Relaxed structures from a DFT study of N on O's site at the threading screw (c-type) dislocation in ZnO (P63mc)

They can include metastable forms and reference structures, such as a clean host or a free molecule. Learned potentials proposed many of the starting structures, and made any amorphous part.

The defect in the dipole's cell (NO335Zn336, charge +1), relaxed in r2SCAN:
672
Lattice="17.7143 -19.567 2.6031 20.9673 19.567 -2.603 0 0 10.4225" pbc="T T T"
O 27.643 12.129 -1.485
O 18.04 12.11 -1.399
O 16.438 14.88 -1.39
O 21.224 12.133 -1.263
O 24.438 12.136 -1.294
O 19.601 14.969 -1.151
Zn 14.755 10.238 -1.072
O 22.825 14.958 -1.094
Zn 16.396 7.479 -0.86
Zn 27.693 10.247 -0.909
Zn 16.371 12.99 -0.86
Zn 26.082 7.444 -0.777
Zn 18.001 10.24 -0.795
O 21.196 17.768 -0.817
Zn 19.612 7.44 -0.673
Zn 21.224 10.25 -0.678
Zn 24.459 10.251 -0.715
Zn 26.081 13.046 -0.699
Zn 17.994 4.651 -0.584
Zn 22.85 7.447 -0.645
Zn 22.836 13.049 -0.591
Zn 19.598 13.06 -0.644
Zn 24.488 4.643 -0.541
Zn 21.236 4.654 -0.486
Zn 17.947 15.849 -0.536
Zn 21.204 15.839 -0.391
Zn 19.63 1.878 -0.241
Zn 22.874 1.872 -0.235
O 35.626 1.864 -0.225
O 5.121 4.649 -0.104
Zn 1.865 0.9 0.111
Zn 5.106 0.89 0.106
O 32.351 1.888 0.074
O 8.3 4.767 0.091
Zn 14.604 -0.888 0.191
Zn 27.64 -0.853 0.216
Zn 8.306 0.845 0.203
Zn 37.298 0.893 0.166
O 9.767 2.122 0.183
Zn 33.98 0.862 0.307
O 34.041 4.666 0.251
O 9.99 7.451 0.417
Zn 16.35 -3.662 0.521
Zn 26.057 -3.668 0.532
Zn 6.72 3.665 0.508
O 11.454 -4.638 0.627
O 11.644 4.64 0.608
O 11.597 10.251 0.557
O 30.982 -4.653 0.659
O 30.816 4.65 0.723
Zn 30.865 -1.517 0.789
Zn 11.537 1.541 0.763
O 13.214 7.46 0.783
Zn 27.608 -6.574 0.93
Zn 13.131 -3.586 0.865
Zn 9.824 3.922 0.934
Zn 8.278 6.576 0.858
O 29.241 7.451 0.924
O 14.81 10.272 0.909
Zn 29.166 -3.925 0.958
Zn 32.496 3.604 0.968
O 8.275 -4.609 1.099
O 32.753 -1.992 1.147
O 13.439 1.992 1.089
O 14.834 4.691 1.136
O 16.427 7.467 1.119
O 27.628 10.248 1.07
O 16.392 13.121 1.114
O 9.951 -1.715 1.213
O 27.621 4.626 1.171
Zn 11.539 6.524 1.218
O 26.025 7.445 1.2
O 18.016 10.288 1.182
Zn 11.564 -6.495 1.25
Zn 30.867 -6.523 1.307
O 29.284 1.737 1.256
O 19.612 7.442 1.306
O 22.824 7.447 1.335
O 21.215 10.277 1.301
O 24.423 10.277 1.263
O 19.605 13.115 1.334
O 26.03 13.094 1.282
Zn 9.948 -9.316 1.389
O 5.088 -4.611 1.411
O 17.995 4.608 1.396
O 24.439 4.619 1.442
Zn 30.919 6.503 1.363
Zn 13.14 9.334 1.379
O 22.814 13.094 1.387
O 17.967 15.94 1.442
Zn 9.968 -3.694 1.52
O 21.216 4.618 1.495
Zn 29.299 9.318 1.544
Zn 14.735 12.136 1.539
Zn 8.343 -6.51 1.621
O 6.7 -1.809 1.59
O 26.048 1.815 1.62
Zn 29.315 3.713 1.59
O 21.193 15.901 1.586
Zn 32.461 -3.825 1.73
O 16.354 1.767 1.662
O 19.593 1.804 1.741
O 22.833 1.809 1.747
Zn 13.148 3.83 1.66
Zn 27.689 6.52 1.714
Zn 14.757 6.584 1.652
Zn 16.367 9.348 1.699
O 3.478 -1.806 1.751
O 35.648 -1.759 1.756
Zn 26.056 9.316 1.804
Zn 27.657 12.085 1.754
Zn 17.961 12.151 1.832
Zn 16.281 14.979 1.796
Zn 17.976 6.518 1.899
Zn 19.592 9.326 1.887
Zn 22.827 9.328 1.926
Zn 24.44 12.128 1.937
Zn 6.747 -3.742 2.012
Zn 16.34 3.722 1.994
Zn 21.214 6.525 2.004
Zn 24.452 6.524 1.951
Zn 21.195 12.133 1.966
O 17.928 -0.994 2.081
O 21.204 -0.982 2.066
O 24.463 -0.986 2.095
O 1.86 0.981 2.094
O 5.127 0.983 2.094
O 37.271 0.991 2.149
Zn 26.09 3.745 2.057
Zn 19.544 14.942 2.083
Zn 22.809 14.918 2.135
Zn 3.491 -3.734 2.18
O 14.564 -1.047 2.223
O 27.666 -1.007 2.211
O 8.354 1.01 2.204
Zn 19.589 3.732 2.172
Zn 22.837 3.734 2.186
Zn 8.249 -0.927 2.289
Zn 11.05 -0.643 2.271
Zn 30.412 0.69 2.315
Zn 27.602 0.933 2.317
Zn 14.638 0.959 2.29
O 33.921 1 2.349
O 19.58 -14.916 2.448
O 19.58 -3.754 2.359
O 22.835 -3.754 2.375
Zn 33.904 -1.004 2.429
Zn 21.158 17.7 2.401
O 16.315 -14.917 2.549
O 21.206 -6.53 2.548
O 16.325 -3.753 2.5
O 26.085 -3.757 2.523
Zn 1.861 -0.951 2.503
Zn 5.106 -0.958 2.45
Zn 37.281 -0.95 2.514
Zn 17.966 0.945 2.451
Zn 21.213 0.948 2.478
Zn 24.453 0.954 2.458
O 6.749 3.754 2.498
O 17.959 -12.132 2.637
O 21.206 -12.122 2.603
O 19.586 -9.327 2.638
O 17.967 -6.528 2.608
O 24.456 -6.538 2.644
O 24.423 -12.086 2.721
O 22.819 -9.311 2.668
O 30.837 -1.094 2.717
O 11.541 1.117 2.703
O 14.721 -12.109 2.83
O 16.353 -9.335 2.759
O 14.726 -6.568 2.82
Zn 19.573 -1.831 2.792
Zn 22.825 -1.83 2.807
Zn 3.49 1.826 2.815
O 8.348 6.563 2.834
O 26.072 -9.341 2.855
O 27.678 -6.567 2.907
O 29.28 -3.858 2.911
O 13.079 -3.792 2.854
Zn 16.299 -1.808 2.852
Zn 26.036 -1.827 2.94
Zn 6.712 1.825 2.921
Zn 35.65 1.797 2.94
O 9.949 3.845 2.885
Zn 17.966 -15.883 3.028
Zn 21.2 -15.889 3.002
O 13.102 -9.315 3.025
O 32.441 3.791 2.956
O 9.991 9.315 3.013
O 11.472 -12.11 3.139
Zn 17.979 -4.622 3.117
Zn 21.203 -4.626 3.054
Zn 24.428 -4.63 3.135
Zn 5.096 4.632 3.117
Zn 14.736 -15.903 3.208
Zn 19.592 -13.085 3.189
Zn 22.806 -13.086 3.233
Zn 19.597 -7.445 3.224
Zn 22.808 -7.431 3.249
O 11.49 -6.504 3.231
Zn 29.12 -1.927 3.205
Zn 9.816 1.918 3.231
O 11.601 6.491 3.2
Zn 16.366 -13.088 3.299
Zn 17.992 -10.276 3.304
Zn 21.202 -10.264 3.264
O 30.925 -6.499 3.291
Zn 14.778 -4.672 3.32
O 30.849 6.509 3.345
Zn 24.399 -10.236 3.383
O 9.881 -9.307 3.368
Zn 16.395 -7.458 3.352
Zn 26.009 -7.463 3.434
Zn 27.583 -4.678 3.439
Zn 13.196 -1.932 3.414
Zn 8.251 4.681 3.398
Zn 34.137 4.673 3.42
O 13.208 9.287 3.358
Zn 14.771 -10.253 3.494
O 9.765 -3.834 3.491
Zn 32.561 1.927 3.512
O 29.245 9.318 3.525
O 14.823 12.1 3.515
Zn 13.149 -13.062 3.553
Zn 27.641 -10.244 3.637
O 8.246 -6.544 3.601
O 13.142 3.584 3.627
O 29.13 3.838 3.563
O 14.791 6.454 3.626
Zn 9.925 7.447 3.636
Zn 13.167 -7.448 3.652
Zn 29.246 -7.437 3.74
O 32.442 -3.559 3.69
O 27.607 6.553 3.694
O 16.413 9.281 3.675
O 27.627 12.114 3.733
Zn 11.552 -10.258 3.804
Zn 11.545 -4.622 3.825
O 26.018 9.328 3.783
Zn 11.542 10.257 3.792
O 18.025 12.111 3.807
O 16.449 14.931 3.77
Zn 30.798 -4.643 3.925
Zn 11.476 4.64 3.862
Zn 30.905 4.622 3.921
O 18.005 6.46 3.877
O 24.424 6.477 3.933
O 19.621 9.29 3.865
O 22.825 9.306 3.906
O 21.221 12.129 3.947
O 24.432 12.148 3.916
Zn 9.947 -7.452 4.018
O 6.67 -3.647 4.002
O 11.346 -1.372 3.984
O 16.375 3.642 3.971
O 26.033 3.645 4.046
O 21.219 6.478 3.982
Zn 13.125 7.438 4.031
O 30.717 1.363 4.052
Zn 29.305 7.45 4.138
Zn 14.752 10.237 4.141
O 19.607 14.954 4.066
O 22.831 14.96 4.116
O 3.451 -3.671 4.16
O 19.598 3.671 4.15
O 22.817 3.67 4.165
O 8.174 -0.797 4.27
O 14.618 0.838 4.29
O 27.554 0.787 4.3
Zn 12.784 1.729 4.347
Zn 14.694 4.609 4.331
Zn 16.354 7.429 4.347
Zn 27.682 10.233 4.31
Zn 16.362 13.045 4.314
Zn 8.265 -4.762 4.378
Zn 9.553 -2.143 4.362
O 5.045 -0.879 4.43
O 33.848 -0.86 4.447
O 17.943 0.887 4.428
O 24.415 0.87 4.438
Zn 28.925 2.136 4.416
Zn 27.621 4.758 4.445
Zn 26.041 7.481 4.441
Zn 17.979 10.237 4.405
O 21.213 17.766 4.383
Zn 31.888 -1.738 4.501
O 1.824 -0.891 4.482
O 37.238 -0.885 4.491
O 21.196 0.888 4.457
Zn 19.588 7.437 4.533
Zn 21.209 10.247 4.532
Zn 24.441 10.267 4.497
Zn 26.075 13.057 4.512
Zn 5.088 -4.651 4.636
Zn 17.946 4.636 4.629
Zn 22.828 7.45 4.567
Zn 19.589 13.046 4.563
Zn 22.828 13.053 4.619
Zn 21.205 4.653 4.724
Zn 24.445 4.65 4.669
Zn 17.959 15.835 4.682
O 16.355 -1.874 4.841
O 19.607 -1.875 4.774
O 22.878 -1.878 4.789
O 3.513 1.872 4.797
Zn 16.252 1.854 4.794
Zn 21.209 15.839 4.811
Zn 6.662 -1.873 4.91
O 26.189 -1.868 4.923
Zn 35.545 -1.844 4.886
O 6.811 1.859 4.906
Zn 26.029 1.86 4.933
O 35.674 1.87 4.93
O 17.956 -15.812 5.008
O 21.211 -15.818 4.982
O 21.231 -4.649 5.035
Zn 3.448 -1.878 4.987
Zn 19.564 1.872 4.961
Zn 22.814 1.872 4.982
O 17.973 -4.646 5.097
O 24.504 -4.648 5.118
O 29.551 -1.914 5.135
O 5.149 4.64 5.1
O 14.703 -15.825 5.188
O 19.596 -13.037 5.168
O 22.835 -13.031 5.214
O 21.22 -10.236 5.243
O 19.601 -7.443 5.204
O 22.851 -7.431 5.229
O 10.139 1.878 5.16
O 16.345 -13.04 5.279
O 17.986 -10.257 5.282
O 16.384 -7.48 5.329
O 14.792 -4.766 5.3
Zn 17.991 -0.891 5.303
Zn 21.238 -0.904 5.294
Zn 24.506 -0.902 5.327
Zn 1.881 0.9 5.321
Zn 5.141 0.892 5.322
Zn 17.952 -17.736 5.442
O 24.455 -10.225 5.36
O 26.096 -7.451 5.411
O 27.767 -4.655 5.411
O 13.326 -2.121 5.391
Zn 27.88 -0.907 5.414
Zn 14.787 -0.845 5.407
Zn 8.484 0.886 5.408
Zn 37.319 0.89 5.373
O 8.406 4.647 5.367
O 34.139 4.783 5.4
O 13.112 -12.996 5.529
O 14.733 -10.226 5.473
Zn 34.11 0.849 5.527
O 32.667 2.145 5.496
O 13.101 -7.448 5.635
Zn 19.611 -3.677 5.593
Zn 22.851 -3.684 5.603
O 10.004 7.44 5.615
Zn 19.59 -14.94 5.679
O 29.344 -7.461 5.72
Zn 16.373 -3.663 5.711
Zn 6.739 3.661 5.738
Zn 16.361 -14.947 5.785
Zn 21.203 -12.117 5.835
O 11.494 -10.249 5.785
Zn 18.001 -6.479 5.834
Zn 21.217 -6.478 5.782
O 11.447 -4.634 5.823
Zn 26.092 -3.668 5.761
O 11.632 4.638 5.834
O 11.599 10.24 5.771
Zn 17.992 -12.137 5.871
Zn 19.603 -9.3 5.87
Zn 22.813 -9.284 5.905
Zn 24.448 -6.475 5.881
O 31 -4.66 5.902
O 30.795 4.653 5.921
Zn 14.785 -12.108 6.05
Zn 24.398 -12.096 5.968
Zn 16.405 -9.329 5.994
O 9.876 -7.451 6.001
Zn 11.554 -1.541 5.97
O 13.202 7.435 6.007
Zn 26.04 -9.305 6.087
Zn 14.815 -6.574 6.07
Zn 27.671 -6.493 6.124
Zn 13.268 -3.919 6.143
Zn 29.323 -3.598 6.117
Zn 30.903 1.578 6.068
Zn 9.956 3.585 6.077
Zn 8.331 6.492 6.053
O 29.231 7.48 6.122
O 14.811 10.242 6.118
Zn 13.166 -9.32 6.254
O 9.651 -1.987 6.306
Zn 32.617 3.942 6.252
O 14.812 4.608 6.304
O 16.412 7.432 6.324
O 27.642 10.292 6.289
O 16.448 13.013 6.295
Zn 11.56 -12.124 6.381
Zn 11.553 -6.519 6.433
O 8.254 -4.685 6.354
O 13.137 1.715 6.418
O 29.001 1.996 6.364
O 27.601 4.704 6.421
O 26.015 7.481 6.419
O 18.029 10.235 6.383
Zn 30.864 -6.503 6.548
N 32.482 -1.686 6.534
Zn 11.523 6.495 6.455
Zn 30.902 6.533 6.55
O 19.619 7.426 6.513
O 22.829 7.444 6.547
O 21.225 10.267 6.512
O 24.427 10.29 6.476
O 19.626 13.092 6.545
O 26.05 13.111 6.492
Zn 9.951 -9.325 6.597
O 5.089 -4.6 6.616
O 17.997 4.61 6.612
O 24.443 4.614 6.649
Zn 13.14 9.312 6.587
O 22.832 13.095 6.598
Zn 13.119 3.695 6.725
O 21.225 4.612 6.705
Zn 14.753 12.108 6.732
O 18.021 15.923 6.675
Zn 32.5 -3.67 6.764
O 16.386 1.808 6.791
Zn 14.744 6.508 6.825
Zn 29.307 9.343 6.757
O 21.235 15.897 6.792
Zn 8.332 -6.578 6.869
Zn 9.941 -3.826 6.874
O 6.732 -1.764 6.883
O 35.723 -1.798 6.875
O 19.605 1.806 6.944
O 26.081 1.77 6.907
Zn 16.367 9.313 6.9
O 3.49 -1.8 6.968
O 22.847 1.802 6.964
Zn 29.279 3.836 6.953
Zn 27.68 6.592 6.958
Zn 26.068 9.354 7.023
Zn 18.01 12.08 7.045
Zn 17.976 6.519 7.108
Zn 19.611 9.304 7.1
Zn 22.841 9.325 7.138
Zn 24.464 12.141 7.149
Zn 16.436 14.802 7.057
Zn 6.747 -3.72 7.213
Zn 16.34 3.741 7.215
Zn 21.222 6.518 7.216
Zn 24.458 6.521 7.163
Zn 21.223 12.121 7.179
O 17.967 -0.985 7.291
O 21.237 -0.983 7.277
O 24.515 -0.999 7.31
O 1.884 0.983 7.304
O 5.158 0.995 7.306
Zn 26.093 3.722 7.255
Zn 19.607 14.915 7.29
Zn 22.85 14.917 7.347
O 17.96 -17.691 7.424
Zn 3.495 -3.729 7.396
O 27.888 -1.058 7.441
O 14.739 -1.01 7.408
O 8.522 1.048 7.441
O 37.304 0.99 7.359
Zn 19.595 3.733 7.377
Zn 22.846 3.728 7.401
Zn 8.449 -0.957 7.508
Zn 12.031 0.65 7.474
Zn 14.836 0.928 7.492
Zn 27.785 0.947 7.534
O 34.082 1.024 7.522
O 19.602 -3.75 7.573
O 22.856 -3.76 7.583
Zn 34.134 -0.947 7.577
Zn 31.434 -0.528 7.564
Zn 17.98 0.957 7.647
Zn 21.25 17.687 7.623
O 19.597 -14.919 7.659
O 16.345 -3.752 7.702
O 26.11 -3.76 7.739
Zn 37.31 -0.952 7.719
Zn 1.871 -0.948 7.713
Zn 5.12 -0.945 7.675
Zn 21.221 0.947 7.689
Zn 24.467 0.94 7.684
O 6.764 3.752 7.717
O 16.337 -14.916 7.766
O 17.976 -12.13 7.85
O 21.224 -12.129 7.815
O 19.598 -9.33 7.85
O 17.98 -6.529 7.815
O 21.219 -6.535 7.761
O 24.464 -12.129 7.943
O 22.838 -9.326 7.883
O 24.466 -6.535 7.859
O 11.552 -1.113 7.908
O 14.759 -12.067 8.028
O 16.371 -9.321 7.971
O 14.747 -6.557 8.047
Zn 19.607 -1.826 8.006
Zn 22.864 -1.835 8.011
O 30.886 1.196 8.048
Zn 3.516 1.832 8.022
O 8.362 6.566 8.029
O 26.079 -9.347 8.063
O 27.7 -6.577 8.099
O 13.143 -3.842 8.095
O 29.351 -3.802 8.104
Zn 16.382 -1.823 8.123
Zn 26.145 -1.813 8.078
Zn 6.789 1.807 8.072
O 10.01 3.791 8.066
Zn 17.982 -15.886 8.24
Zn 21.219 -15.889 8.211
O 13.108 -9.304 8.235
Zn 35.73 1.829 8.213
O 32.496 3.868 8.202
O 9.983 9.31 8.224
Zn 18.001 -4.625 8.318
Zn 21.225 -4.629 8.265
Zn 5.111 4.622 8.338
Zn 14.747 -15.904 8.4
Zn 19.605 -13.088 8.401
Zn 22.823 -13.095 8.448
O 11.483 -12.095 8.365
Zn 19.609 -7.447 8.435
O 11.491 -6.485 8.416
Zn 24.453 -4.625 8.355
Zn 13.276 -1.915 8.436
O 11.598 6.502 8.436
Zn 16.378 -13.083 8.505
Zn 18.004 -10.276 8.518
Zn 21.213 -10.269 8.475
Zn 22.824 -7.441 8.459
O 30.928 -6.521 8.528
Zn 8.312 4.67 8.533
O 30.844 6.509 8.531
Zn 24.421 -10.267 8.587
O 9.885 -9.279 8.578
Zn 16.417 -7.454 8.578
Zn 26.029 -7.462 8.63
Zn 14.843 -4.675 8.607
Zn 27.651 -4.673 8.575
Zn 29.251 -1.933 8.639
Zn 9.889 1.931 8.629
Zn 32.64 1.948 8.57
O 13.207 9.302 8.567
Zn 14.787 -10.223 8.71
O 32.656 -3.842 8.747
O 13.32 3.831 8.696
Zn 34.202 4.693 8.705
O 29.248 9.308 8.736
O 14.828 12.099 8.715
Zn 13.2 -12.98 8.78
Zn 27.643 -10.262 8.845
O 8.3 -6.45 8.844
O 9.948 -3.58 8.843
O 14.841 6.542 8.806
Zn 13.169 -7.435 8.853
O 29.285 3.617 8.92
O 27.653 6.478 8.933
Zn 9.921 7.444 8.857
O 16.431 9.316 8.88
Zn 11.554 -10.235 9.018
Zn 29.248 -7.449 8.96
Zn 11.542 4.622 9.033
O 26.039 9.305 8.999
Zn 11.535 10.246 9
Zn 11.615 -4.635 9.076
Zn 30.882 -4.629 9.08
O 18.024 6.473 9.09
O 24.443 6.472 9.142
O 19.634 9.291 9.079
O 22.835 9.303 9.117
O 6.713 -3.64 9.191
O 31.084 -1.364 9.214
O 11.738 1.363 9.195
O 16.413 3.646 9.205
O 26.063 3.649 9.234
Zn 30.96 4.651 9.173
O 21.236 6.478 9.194
Zn 13.14 7.449 9.223
Zn 9.967 -7.429 9.25
O 3.489 -3.67 9.375
O 19.63 3.672 9.357
O 22.848 3.672 9.379
Zn 29.318 7.446 9.37
Zn 8.396 -4.605 9.549
O 8.472 -0.837 9.508
O 14.908 0.795 9.473
O 27.799 0.831 9.534
Zn 6.735 -7.422 9.564
Zn 32.873 -2.156 9.63
Zn 10.304 -1.728 9.567
O 34.247 -0.796 9.56
O 18.035 0.877 9.627
Zn 29.606 1.75 9.612
Zn 13.529 2.14 9.568
Zn 27.729 4.629 9.621
Zn 14.819 4.759 9.583
O 1.894 -0.891 9.693
O 5.146 -0.887 9.652
O 37.361 -0.879 9.699
O 21.248 0.889 9.668
O 24.494 0.883 9.661
Zn 5.143 -4.633 9.849
Zn 6.838 -1.853 10.015
O 19.571 -1.874 9.988
O 22.834 -1.882 9.993
O 3.49 1.875 10.004
Zn 26.174 1.857 10.047
O 16.274 -1.861 10.108
O 26.08 -1.887 10.067
O 6.738 1.876 10.062
Zn 16.421 1.871 10.112
O 17.97 -15.81 10.221
O 21.221 -15.812 10.191
O 21.205 -4.65 10.245
Zn 3.528 -1.873 10.19
Zn 35.751 -1.871 10.201
O 24.463 -4.656 10.336
O 17.939 -4.64 10.301
O 14.722 -15.808 10.39
O 19.593 -13.031 10.38
O 22.831 -13.041 10.426
O 19.58 -7.437 10.415
O 22.828 -7.438 10.438
O 12.949 -1.881 10.364
O 16.347 -13.025 10.486
O 17.969 -10.238 10.497
O 21.208 -10.238 10.454
Zn 17.946 -0.893 10.52
Zn 21.206 -0.902 10.505
Zn 24.447 -0.898 10.529
O 24.437 -10.244 10.563
O 26.049 -7.495 10.609
O 16.341 -7.435 10.554
O 27.638 -4.777 10.556
O 14.682 -4.646 10.576
O 29.111 -2.124 10.623
Zn 17.981 -17.734 10.656
O 14.729 -10.215 10.688
O 13.129 -12.991 10.756
O 13.084 -7.439 10.833
Zn 19.586 -3.678 10.802
Zn 22.823 -3.682 10.816
Zn 19.602 -14.935 10.89
O 29.321 -7.464 10.943
Zn 16.381 -14.931 10.987
Zn 21.206 -12.119 11.046
O 11.492 -10.242 10.996
Zn 21.202 -6.479 10.992
Zn 17.993 -12.121 11.081
Zn 19.596 -9.296 11.081
Zn 22.806 -9.291 11.111
Zn 17.985 -6.47 11.052
Zn 24.427 -6.485 11.084
Zn 24.404 -12.116 11.166
Zn 16.39 -9.294 11.206
O 9.885 -7.44 11.227
Zn 14.799 -12.09 11.276
Zn 26.019 -9.337 11.297
Zn 14.758 -6.491 11.267
Zn 13.16 -9.302 11.468
Zn 11.557 -12.119 11.581
O 17.944 -17.688 12.638
